Relaxed structures: MgAuSb

The outermost plane of Mg on both faces of a (110) film of MgAuSb was replaced by Zn, Cd or Sn. The film has 15 atoms in its cell. They relaxed, at the in-plane lattice that an earlier step gave it.

A (110) film of MgAuSb, about 11 Å thick (on the ordered crystal's own axes), relaxed in PBEsol:
15
Lattice="6.455 0 0 0 4.5644 0 0 0 22.1288" pbc="T T F"
Sb 0.071 2.282 6.325
Au 4.961 0 6.641
Mg 3.349 2.282 6.63
Sb 3.156 0 8.756
Mg 6.448 0 8.8
Au 1.509 2.282 8.778
Au 4.768 0 11.064
Mg 3.127 2.282 11.064
Sb 6.372 2.282 11.064
Mg 6.448 0 13.328
Sb 3.156 0 13.373
Au 1.509 2.282 13.35
Au 4.961 0 15.487
Mg 3.349 2.282 15.498
Sb 0.071 2.282 15.804

A (110) film of MgAuSb, about 11 Å thick (on the ordered crystal's own axes), with Zn for the outermost Mg, relaxed in PBEsol:
15
Lattice="6.455 0 0 0 4.5644 0 0 0 22.4779" pbc="T T F"
Sb 6.427 2.282 6.452
Au 4.93 0 6.884
Zn 3.693 2.282 7.242
Au 1.476 2.282 8.843
Sb 3.078 0 8.986
Mg 6.423 0 9.013
Au 4.728 0 11.239
Mg 3.05 2.282 11.239
Sb 6.332 2.282 11.239
Sb 3.078 0 13.492
Mg 6.423 0 13.465
Au 1.476 2.282 13.634
Zn 3.693 2.282 15.236
Au 4.93 0 15.594
Sb 6.427 2.282 16.026

A (110) film of MgAuSb, about 11 Å thick (on the ordered crystal's own axes), with Cd for the outermost Mg, relaxed in PBEsol:
15
Lattice="6.455 0 0 0 4.5644 0 0 0 22.4779" pbc="T T F"
Sb 0.118 2.282 6.508
Cd 3.255 2.282 6.605
Au 4.989 0 6.781
Sb 3.169 0 8.939
Mg 6.449 0 8.97
Au 1.51 2.282 8.975
Au 4.766 0 11.239
Mg 3.134 2.282 11.239
Sb 6.372 2.282 11.239
Sb 3.169 0 13.539
Mg 6.449 0 13.508
Au 1.51 2.282 13.503
Au 4.989 0 15.697
Cd 3.255 2.282 15.872
Sb 0.118 2.282 15.97

A (110) film of MgAuSb, about 11 Å thick (on the ordered crystal's own axes), with Sn for the outermost Mg, relaxed in PBEsol:
15
Lattice="6.455 0 0 0 4.5644 0 0 0 22.4779" pbc="T T F"
Sn 3.172 2.282 6.416
Sb 6.447 2.282 6.601
Au 4.823 0 6.808
Mg 0.034 0 8.898
Au 1.62 2.282 8.936
Sb 3.207 0 9.042
Au 4.91 0 11.239
Sb 0.034 2.282 11.239
Mg 3.249 2.282 11.239
Sb 3.207 0 13.436
Au 1.62 2.282 13.542
Mg 0.034 0 13.58
Au 4.823 0 15.67
Sb 6.447 2.282 15.877
Sn 3.172 2.282 16.062
